Relaxed structures: P4/nmm WO3(001) on Fdd2 Ag2O3(010)

2 cells of WO3(001) on 3 of Ag2O3(010), with [1-10] along [103]; the film is strained by +2.4% and −1.2% in the plane and +0.3% along its normal. The learned potential PET-MAD placed the film on the substrate, for up to three pairs of terminations. DFT then relaxed up to 6 Å on each side of the interface, with the rest of the substrate held and the rest of the film rigid, and the same atoms of each slab alone.

The interface (42 Ag, 135 O and 24 W atoms), relaxed in r2SCAN+rVV10:
201
Lattice="-5.4313 -5.2388 0 5.4313 -5.2388 0 0 0 60.48" pbc="T T F"
O -1.008 -7.849 7.016
O 2.613 -7.849 7.016
O 0.802 -2.61 7.016
Ag -2.392 -6.54 7.486
Ag 1.229 -6.54 7.486
Ag -0.582 -1.301 7.486
O -3.829 -5.215 7.761
O -0.208 -5.215 7.761
O 3.413 -5.215 7.761
Ag -0.824 -9.043 8.578
Ag -2.635 -3.804 8.578
Ag 0.986 -3.804 8.578
O 0.573 -7.695 9.163
O -1.238 -2.456 9.163
O 2.383 -2.456 9.163
O -2.232 -5.063 10.172
O 1.389 -5.063 10.172
O 5.01 -5.063 10.172
Ag -3.621 -6.485 10.657
Ag 0 -6.485 10.657
Ag 3.621 -6.485 10.657
O -1.263 -7.86 11.283
O 2.358 -7.86 11.283
O 0.548 -2.621 11.283
Ag -0.022 -9.259 11.867
Ag -1.832 -4.02 11.867
Ag 1.789 -4.02 11.867
O -4.035 -5.419 12.325
O -0.414 -5.419 12.325
O 3.207 -5.419 12.325
O 0.492 -8.039 13.425
O -1.319 -2.8 13.425
O 2.302 -2.8 13.425
Ag -0.901 -6.622 13.886
Ag 2.72 -6.622 13.886
Ag 0.909 -1.383 13.886
O -2.153 -5.239 14.487
O 1.468 -5.239 14.487
O 5.089 -5.239 14.487
Ag 0.909 -9.094 15.089
Ag -0.901 -3.855 15.089
Ag 2.72 -3.855 15.089
O -1.319 -7.678 15.55
O 2.302 -7.678 15.55
O 0.492 -2.439 15.55
O -4.035 -5.058 16.649
O -0.414 -5.058 16.649
O 3.207 -5.058 16.649
Ag -1.806 -6.475 17.111
Ag 1.815 -6.475 17.111
Ag 0.004 -1.236 17.111
O 0.562 -7.858 17.712
O -1.248 -2.619 17.712
O 2.373 -2.619 17.712
Ag -3.617 -4.003 18.314
Ag 0.004 -4.003 18.314
Ag 3.625 -4.003 18.314
O -2.224 -5.419 18.775
O 1.397 -5.419 18.775
O 5.018 -5.419 18.775
O -1.319 -8.039 19.874
O 2.302 -8.039 19.874
O 0.492 -2.8 19.874
Ag -2.712 -6.622 20.335
Ag 0.909 -6.622 20.335
Ag -0.901 -1.384 20.335
O -3.964 -5.239 20.937
O -0.343 -5.239 20.937
O 3.278 -5.239 20.937
Ag -0.901 -9.094 21.539
Ag -2.712 -3.855 21.539
Ag 0.909 -3.855 21.539
O 0.492 -7.678 22
O -1.319 -2.439 22
O 2.302 -2.439 22
O -2.224 -5.058 23.099
O 1.397 -5.058 23.099
O 5.018 -5.058 23.099
Ag -3.613 -6.465 23.57
Ag 0.001 -6.479 23.558
Ag 3.635 -6.479 23.57
O -1.258 -7.867 24.128
O 0.559 -2.615 24.147
O 2.424 -7.871 24.214
Ag 0.006 -9.234 24.727
Ag 1.811 -4.001 24.749
Ag -1.742 -4.008 24.8
O -4.024 -5.391 25.228
O -0.392 -5.449 25.229
O 3.206 -5.418 25.221
O 0.499 -8.03 26.256
O 2.262 -2.729 26.284
O -1.199 -2.786 26.422
Ag 2.71 -6.652 26.781
Ag -0.818 -6.642 26.845
Ag 0.754 -1.458 26.777
O 1.394 -5.177 27.208
O -2.035 -5.221 27.341
O 5.024 -5.245 27.304
Ag 0.968 -9.184 27.815
Ag 2.733 -3.846 27.826
O 2.267 -7.809 28.329
Ag -1.059 -3.823 28.268
O -1.232 -7.825 28.434
O -3.676 -5.324 29.169
O 2.939 -5.228 29.23
O -0.08 -2.386 29.226
O -1.527 -4.129 30.567
O 0.859 -6.459 30.738
W -3.117 -5.068 30.803
W 2.432 -5.513 30.878
O -1.884 -6.664 30.985
O 1.28 -3.88 31.021
O 1.169 -8.928 31.11
O 3.587 -6.834 31.201
O 3.977 -4.081 31.204
W -0.065 -2.653 31.182
W -0.512 -7.812 31.297
O 0.929 -1.167 31.346
O 2.36 -5.256 32.928
O -2.922 -5.13 32.915
O -0.326 -7.656 33.018
O -0.349 -2.841 32.961
W -3 -5.206 34.659
W 2.399 -5.219 34.68
O 1.063 -9.135 34.902
O -1.679 -6.542 34.903
O 1.038 -6.513 34.907
O 3.752 -6.542 34.903
O -1.653 -3.921 34.903
O 1.063 -3.897 34.902
O 3.778 -3.921 34.903
O 1.038 -1.274 34.907
W -0.306 -7.837 35.167
W -0.306 -2.598 35.167
O -3.019 -5.219 36.83
O 2.412 -5.219 36.83
O -0.304 -7.837 36.908
O -0.304 -2.598 36.908
W -3.021 -5.218 38.571
W 2.41 -5.218 38.571
O 1.063 -9.135 38.834
O -1.679 -6.542 38.834
O 1.038 -6.513 38.839
O 3.752 -6.542 38.834
O -1.653 -3.921 38.835
O 1.063 -3.897 38.834
O 3.778 -3.921 38.835
O 1.038 -1.274 38.839
W -0.306 -7.837 39.099
W -0.306 -2.598 39.099
O -0.304 -7.837 40.84
O -3.019 -5.219 40.762
O 2.412 -5.219 40.762
O -0.304 -2.598 40.84
W -3.021 -5.218 42.503
W 2.41 -5.218 42.503
O 1.063 -9.135 42.766
O -1.679 -6.542 42.766
O 1.038 -6.513 42.771
O 3.752 -6.542 42.766
O -1.653 -3.921 42.767
O 1.063 -3.897 42.766
O 3.778 -3.921 42.767
O 1.038 -1.274 42.771
W -0.306 -7.837 43.031
W -0.306 -2.598 43.031
O -3.019 -5.219 44.693
O 2.412 -5.219 44.693
O -0.304 -7.837 44.772
O -0.304 -2.598 44.772
W -3.021 -5.218 46.435
W 2.41 -5.218 46.435
O 1.063 -9.135 46.698
O -1.679 -6.542 46.698
O 1.038 -6.513 46.702
O 3.752 -6.542 46.698
O -1.653 -3.921 46.699
O 1.063 -3.897 46.698
O 3.778 -3.921 46.699
O 1.038 -1.274 46.702
W -0.306 -7.837 46.962
W -0.306 -2.598 46.962
O -0.309 -7.834 48.711
O -3.017 -5.22 48.679
O 2.414 -5.22 48.679
O -0.309 -2.595 48.711
W -3.008 -5.213 50.394
W 2.423 -5.213 50.394
O 1.077 -9.168 50.796
O -1.707 -6.516 50.802
O 1.067 -6.501 50.804
O 3.725 -6.516 50.802
O -1.695 -3.93 50.79
O 1.077 -3.93 50.796
O 3.737 -3.93 50.79
O 1.067 -1.262 50.804
W -0.289 -7.832 51.067
W -0.289 -2.593 51.067
O -0.307 -7.839 52.749
O -0.307 -2.6 52.749

The strained slab of P4/nmm WO3(001) alone (72 O and 24 W atoms), relaxed in r2SCAN+rVV10:
96
Lattice="-5.4313 -5.2388 0 5.4313 -5.2388 0 0 0 38.4" pbc="T T F"
O -3.17 -4.847 7.298
O 2.309 -4.846 7.297
W -3.245 -4.846 8.98
W 2.382 -4.847 8.98
O -1.743 -8.743 9.235
O 0.882 -8.741 9.232
O 3.687 -6.191 9.234
O 0.88 -0.95 9.233
O -1.775 -6.165 9.278
O 0.91 -6.163 9.275
O -1.774 -3.531 9.278
O 0.912 -3.529 9.277
W -0.431 -7.38 9.654
W -0.431 -2.313 9.654
O -3.161 -4.848 11.287
O 2.296 -4.848 11.287
O -0.43 -7.436 11.376
O -0.43 -2.256 11.376
W -3.147 -4.847 13.028
W 2.285 -4.847 13.028
O 0.938 -8.764 13.303
O -1.804 -6.171 13.303
O 3.627 -6.171 13.303
O 0.913 -6.142 13.307
O -1.778 -3.549 13.304
O 0.938 -3.525 13.303
O 3.653 -3.549 13.304
O 0.913 -0.903 13.307
W -0.431 -7.466 13.568
W -0.431 -2.227 13.568
O -3.144 -4.848 15.23
O 2.287 -4.848 15.23
O -0.429 -7.466 15.309
O -0.429 -2.227 15.309
W -3.147 -4.847 16.972
W 2.285 -4.847 16.972
O 0.938 -8.764 17.235
O -1.804 -6.171 17.235
O 3.627 -6.171 17.235
O 0.913 -6.142 17.239
O -1.778 -3.549 17.235
O 0.938 -3.525 17.235
O 3.653 -3.549 17.235
O 0.913 -0.903 17.239
W -0.431 -7.466 17.5
W -0.431 -2.227 17.5
O -0.429 -7.466 19.241
O -3.144 -4.848 19.162
O 2.287 -4.848 19.162
O -0.429 -2.227 19.241
W -3.147 -4.847 20.904
W 2.285 -4.847 20.904
O 0.938 -8.764 21.167
O -1.804 -6.171 21.167
O 3.627 -6.171 21.167
O 0.913 -6.142 21.171
O -1.778 -3.549 21.167
O 0.938 -3.525 21.167
O 3.653 -3.549 21.167
O 0.913 -0.903 21.171
W -0.431 -7.466 21.431
W -0.431 -2.227 21.431
O -3.144 -4.848 23.094
O 2.287 -4.848 23.094
O -0.429 -7.466 23.173
O -0.429 -2.227 23.173
W -3.147 -4.847 24.836
W 2.285 -4.847 24.836
O 0.938 -8.764 25.099
O -1.804 -6.171 25.099
O 3.627 -6.171 25.099
O 0.913 -6.142 25.103
O -1.778 -3.549 25.099
O 0.938 -3.525 25.099
O 3.653 -3.549 25.099
O 0.913 -0.903 25.103
W -0.431 -7.466 25.363
W -0.431 -2.227 25.363
O -0.435 -7.463 27.112
O -3.142 -4.848 27.08
O 2.289 -4.848 27.08
O -0.435 -2.224 27.112
W -3.133 -4.842 28.795
W 2.298 -4.842 28.795
O 0.952 -8.797 29.197
O -4.49 -6.13 29.205
O -1.832 -6.145 29.203
O 0.942 -6.13 29.205
O 3.6 -6.145 29.203
O -1.82 -3.559 29.191
O 0.952 -3.559 29.197
O 3.612 -3.559 29.191
W -0.414 -7.461 29.468
W -0.414 -2.222 29.468
O -0.432 -7.468 31.15
O -0.432 -2.229 31.15
